Relaxed crystal structures

Na2VSiO5 (P4/nmm), relaxed in r2SCAN:
{"group": "P4/nmm", "origin": 2, "cell": {"a": 6.395, "c": 5.112}, "sites": [["Na", "4e", 0, 0, 0.5], ["Si", "2a", 0.75, 0.25, 0], ["V", "2c", 0.25, 0.25, 0.0584], ["O", "8i", 0.25, 0.5418, 0.1852], ["O", "2c", 0.25, 0.25, 0.7372]]}

Na2VSiO5 (P4/nmm), relaxed in PBEsol:
{"group": "P4/nmm", "origin": 2, "cell": {"a": 6.392, "c": 5.138}, "sites": [["Na", "4e", 0, 0, 0.5], ["Si", "2a", 0.75, 0.25, 0], ["V", "2c", 0.25, 0.25, 0.0592], ["O", "8i", 0.25, 0.5409, 0.1855], ["O", "2c", 0.25, 0.25, 0.7399]]}

Na2SnSiO5 (P4/nmm), relaxed in r2SCAN:
{"group": "P4/nmm", "origin": 2, "cell": {"a": 6.516, "c": 5.219}, "sites": [["Na", "4e", 0, 0, 0.5], ["Si", "2a", 0.75, 0.25, 0], ["Sn", "2c", 0.25, 0.25, 0.0469], ["O", "8i", 0.25, 0.5476, 0.1839], ["O", "2c", 0.25, 0.25, 0.6777]]}

Na2PbSiO5 (P4/nmm), relaxed in r2SCAN:
{"group": "P4/nmm", "origin": 2, "cell": {"a": 6.648, "c": 5.273}, "sites": [["Na", "4e", 0, 0, 0.5], ["Si", "2a", 0.75, 0.25, 0], ["Pb", "2c", 0.25, 0.25, 0.0353], ["O", "8i", 0.25, 0.5548, 0.1883], ["O", "2c", 0.25, 0.25, 0.6522]]}

Na2ZrSiO5 (P4/nmm), relaxed in r2SCAN:
{"group": "P4/nmm", "origin": 2, "cell": {"a": 6.737, "c": 5.002}, "sites": [["Na", "4e", 0, 0, 0.5], ["Si", "2a", 0.75, 0.25, 0], ["Zr", "2c", 0.25, 0.25, 0.0605], ["O", "8i", 0.25, 0.55, 0.1841], ["O", "2c", 0.25, 0.25, 0.6847]]}

NaReSiO6 (P312), relaxed in r2SCAN:
{"group": "P312", "cell": {"a": 4.881, "c": 5.109}, "sites": [["Na", "1a", 0, 0, 0], ["Re", "1d", "1/3", "2/3", 0.5], ["Si", "1f", "2/3", "1/3", 0.5], ["O", "6l", 0.3893, 0.0134, 0.3016]]}

NaOsSiO6 (P312), relaxed in r2SCAN:
{"group": "P312", "cell": {"a": 4.899, "c": 5.116}, "sites": [["Na", "1a", 0, 0, 0], ["Os", "1d", "1/3", "2/3", 0.5], ["Si", "1f", "2/3", "1/3", 0.5], ["O", "6l", 0.3943, 0.015, 0.3011]]}
